Relaxed surfaces of Sb4TeS5 (Pmn21)

Miller indices refer to the conventional cell with roughly a = 3.9 Å, b = 12.1 Å, c = 11.5 Å. A slab's termination, or an adsorbate's site, needn't be the most stable one. Unless it was free, the lattice is the bulk crystal's, which may come from another functional.

A (010) slab (10 S, 8 Sb and 2 Te atoms), relaxed in r2SCAN+D4:
20
Lattice="3.9128 0 0 0 11.4855 0 0 0 24.667" pbc="T T F"
S 0 7.723 7.157
Te 1.956 10.952 7.451
Sb 1.956 6.073 7.904
Sb 0 9.569 8.911
S 0 4.277 9
Sb 1.956 2.069 9.907
S 1.956 7.035 10.124
S 0 0.717 10.858
Sb 0 5.309 11.24
S 1.956 3.555 11.919
S 0 9.298 12.748
Sb 1.956 11.052 13.427
S 1.956 6.46 13.809
S 0 1.292 14.543
Sb 0 7.812 14.76
S 1.956 10.019 15.667
Sb 1.956 3.826 15.756
Sb 0 0.331 16.763
Te 0 5.209 17.216
S 1.956 1.981 17.51

A (010) slab (10 S, 8 Sb and 2 Te atoms), relaxed in r2SCAN+D4:
20
Lattice="3.9128 0 0 0 11.4855 0 0 0 25.5721" pbc="T T F"
S 0 9.395 7.154
Sb 1.956 11.026 7.877
S 1.956 6.49 8.004
S 0 1.386 9.006
Sb 0 7.671 9.085
Sb 1.956 3.633 9.995
S 1.956 10.093 10.127
Sb 0 0.335 11.209
Te 0 5.187 11.331
S 1.956 2.064 11.927
S 0 7.807 13.645
Te 1.956 10.929 14.241
Sb 1.956 6.077 14.363
S 0 4.351 15.445
Sb 0 9.375 15.577
Sb 1.956 1.928 16.487
S 1.956 7.129 16.566
S 0 0.747 17.568
Sb 0 5.283 17.696
S 1.956 3.652 18.418

A (031) slab (30 S, 24 Sb and 6 Te atoms), relaxed in r2SCAN+D4 with the first 37 atoms held:
60
Lattice="3.9128 0 0 0 36.5585 0 0 0 30.3867" pbc="T T F"
S 0 5.208 11.527
Sb 1.956 2.754 11.65
S 0 26.226 12.013
S 0 1.209 12.184
S 1.956 23.262 12.163
Te 1.956 11.845 12.523
S 1.956 31.395 12.972
S 0 34.39 13.001
Sb 0 9.966 13.311
S 1.956 7.416 13.51
Sb 0 24.524 13.768
Sb 1.956 28.081 13.775
S 1.956 3.554 14.048
Sb 0 5.401 13.991
Sb 1.956 35.789 14.209
Sb 0 32.259 14.36
S 0 19.878 14.817
Sb 1.956 18.025 14.913
S 1.956 25.902 15.011
S 0 16.034 15.365
Sb 1.956 13.58 15.488
Te 0 29.044 15.57
S 0 0.493 15.852
S 0 12.034 16.022
S 1.956 34.087 16.002
Te 1.956 22.67 16.362
S 1.956 5.661 16.81
S 0 8.657 16.839
Sb 0 20.792 17.149
S 1.956 18.241 17.349
Sb 1.956 2.348 17.613
Sb 0 35.349 17.607
Sb 0 16.226 17.829
S 1.956 14.379 17.886
Sb 1.956 10.056 18.048
Sb 0 6.525 18.198
S 1.956 0.169 18.849
S 0 34.851 7.127
Sb 1.956 33.019 7.273
S 0 31.027 7.716
Sb 1.956 28.509 7.876
S 0 26.962 8.284
Te 1.956 1.201 8.555
S 1.956 20.44 9.172
S 0 23.509 9.188
Sb 0 35.919 9.4
S 1.956 33.225 9.693
S 1.956 29.346 10.204
Sb 0 31.23 10.167
Sb 1.956 24.924 10.369
Sb 0 21.358 10.457
S 0 9.044 10.978
Sb 1.956 7.219 11.09
Te 0 3.298 19.416
S 0 11.369 19.594
S 1.956 8.424 19.889
Sb 1.956 13.345 21.247
Sb 0 9.818 21.453
S 1.956 11.242 22.636
Te 0 14.729 22.684

A (021) slab (20 S, 16 Sb and 4 Te atoms), relaxed in r2SCAN+D4 with the first 19 atoms held:
40
Lattice="3.9128 0 0 0 26.018 0 0 0 27.4291" pbc="T T F"
Sb 0 14.043 12.447
Sb 1.956 2.965 12.533
Sb 1.956 7.446 12.62
S 1.956 20.956 12.673
S 0 1.357 12.833
S 0 5.41 12.774
S 0 9.293 12.799
Sb 1.956 17.56 12.978
S 0 23.915 13.144
S 1.956 15.223 13.879
Sb 0 21.606 14.173
Sb 1.956 25.12 14.545
Te 1.956 11.827 14.739
Te 0 18.248 14.896
S 1.956 3.401 15.023
S 1.956 7.301 15.061
Sb 0 5.237 15.239
Sb 0 9.853 15.24
S 1.956 23.172 16.067
Sb 1.956 18.802 7.23
Sb 1.956 23.384 7.286
S 0 17.214 7.42
S 0 21.355 7.428
S 0 25.227 7.417
S 1.956 10.496 7.472
S 0 13.555 7.823
Sb 0 11.276 8.845
Sb 1.956 14.826 9.16
Te 1.956 1.867 9.285
S 1.956 19.323 9.649
S 1.956 23.238 9.709
Sb 0 25.923 9.824
Sb 0 21.191 9.884
S 1.956 12.973 10.767
S 0 15.941 10.923
S 0 0.118 16.299
Sb 0 24.282 17.851
Sb 1.956 1.788 18.278
S 1.956 25.487 19.258
Te 0 2.853 19.964

A (011) slab (20 S, 16 Sb and 4 Te atoms), relaxed in r2SCAN+D4 with the first 23 atoms held:
40
Lattice="3.9128 0 0 0 16.7686 0 0 0 32.2505" pbc="T T F"
S 0 1.235 11.876
S 1.956 11.709 12.088
S 0 8.162 12.29
Sb 0 13.378 12.883
Sb 0 5.845 13.071
S 1.956 15.389 13.378
Sb 0 0.979 14.368
Te 1.956 3.01 14.528
Sb 1.956 9.005 14.705
S 1.956 6.502 14.806
S 1.956 12.318 15.508
Te 0 9.039 16.742
S 0 14.968 16.906
Sb 0 12.451 17.138
S 0 1.576 17.725
Sb 1.956 3.195 17.958
Sb 1.956 15.659 18.62
S 0 5.433 18.972
S 1.956 13.325 19.435
Sb 1.956 7.41 19.482
S 0 9.101 20.244
S 1.956 2.807 20.456
S 0 16.029 20.658
S 1.956 4.189 7.198
S 0 6.928 8.563
Sb 0 4.432 8.755
S 0 10.451 9.299
Sb 1.956 12.018 9.623
Sb 1.956 7.684 10.233
S 0 14.328 10.613
S 1.956 5.405 11.145
Sb 1.956 16.319 11.131
Sb 0 4.472 21.228
Sb 0 13.75 21.499
S 1.956 6.456 21.733
Sb 0 8.894 22.73
Sb 1.956 0.204 23.041
Te 1.956 10.849 23.162
S 1.956 14.457 23.208
Te 0 0.619 24.99
